Relaxed surfaces of MgHg2CdS4 (I-42m)

Miller indices refer to the conventional cell with roughly a = 5.9 Å, c = 11.7 Å. A slab's termination, or an adsorbate's site, needn't be the most stable one. Unless it was free, the lattice is the bulk crystal's, which may come from another functional.

A (001) slab (3 Cd, 6 Hg, 3 Mg and 12 S atoms), relaxed in r2SCAN:
24
Lattice="5.8633 0 0 0 5.8633 0 0 0 31.8047" pbc="T T F"
Hg 0 2.932 8.407
S 4.182 1.339 8.63
S 1.681 4.524 8.63
Cd 0 0 10.073
Mg 2.932 2.932 10.078
S 1.485 1.527 11.488
S 4.378 4.337 11.488
Hg 2.932 0 12.95
Hg 0 2.932 13.044
S 4.424 1.412 14.508
S 1.439 4.451 14.508
Mg 0 0 15.902
Cd 2.932 2.932 15.902
S 1.439 1.412 17.297
S 4.424 4.451 17.297
Hg 0 2.932 18.761
Hg 2.932 0 18.854
S 4.378 1.527 20.317
S 1.485 4.337 20.317
Cd 0 0 21.731
Mg 2.932 2.932 21.727
S 1.681 1.339 23.174
S 4.182 4.524 23.174
Hg 0 2.932 23.398

A (001) slab (3 Cd, 6 Hg, 3 Mg and 12 S atoms), relaxed in r2SCAN with the first 12 atoms held:
24
Lattice="5.8633 0 0 0 5.8633 0 0 0 30.4107" pbc="T T F"
S 4.438 1.426 11.604
S 1.426 4.438 11.604
Mg 0 0 12.998
Cd 2.932 2.932 12.998
S 1.426 1.426 14.392
S 4.438 4.438 14.392
Hg 2.932 0 15.902
Hg 0 2.932 15.902
S 4.357 1.506 17.413
S 1.506 4.357 17.413
Cd 0 0 18.806
Mg 2.932 2.932 18.806
Cd 0 0 5.898
Mg 2.932 2.932 8.232
S 1.326 1.326 8.532
S 4.538 4.538 8.532
Hg 2.932 0 10.075
Hg 0 2.932 10.075
S 1.538 1.538 20.189
S 4.325 4.325 20.189
Hg 2.932 0 21.731
Hg 0 2.932 21.731
S 5.127 0.736 23.095
S 0.736 5.127 23.095
